Relaxed surfaces of ZrPbO4 (P2/c)

Miller indices refer to the conventional cell with roughly a = 5.0 Å, b = 5.8 Å, c = 5.4 Å, beta = 90.5°. A slab's termination, or an adsorbate's site, needn't be the most stable one. Unless it was free, the lattice is the bulk crystal's, which may come from another functional.

A (111) slab (32 O, 8 Pb and 8 Zr atoms), relaxed in r2SCAN:
48
Lattice="7.3386 0 0 3.4154 6.9241 0 0 0 26.7371" pbc="T T F"
O 3.575 6.345 7.565
O 8.061 6.224 7.786
O 5.759 4.092 7.883
O 2.517 3.668 8.393
Zr 6.093 0.465 8.501
O 7.666 2.023 8.549
Pb 7.736 4.281 8.455
Zr 4.2 4.925 8.768
Pb 2.347 1.55 9.028
O 4.452 1.688 9.333
O 5.566 6.447 9.642
O 10.017 6.209 9.999
O 7.533 4.452 10.596
O 4.647 4.304 10.82
O 2.259 2.208 11.081
Pb 4.398 2.33 11.538
Zr 6.07 5.735 11.547
O 6.502 1.783 11.613
O 4.225 0.135 11.888
Zr 8.029 3.101 12.081
Pb 9.744 6.519 12.073
O 4.528 6.648 12.565
O 9.508 4.53 12.775
O 6.597 4.378 13.063
O 4.157 2.547 13.674
O 1.246 2.394 13.962
O 6.226 0.276 14.172
Pb 1.01 0.405 14.664
Zr 2.725 3.823 14.656
O 6.529 6.79 14.849
O 4.252 5.141 15.125
Zr 4.684 1.19 15.19
Pb 6.356 4.594 15.199
O 8.495 4.716 15.656
O 6.107 2.62 15.918
O 3.221 2.472 16.141
O 0.737 0.715 16.738
O 5.188 0.477 17.095
O 6.302 5.236 17.404
Pb 8.407 5.375 17.709
Zr 6.554 1.999 17.97
O 3.088 4.901 18.188
Zr 4.661 6.459 18.236
Pb 3.018 2.643 18.282
O 8.237 3.256 18.345
O 4.995 2.832 18.854
O 2.693 0.7 18.951
O 7.178 0.579 19.172
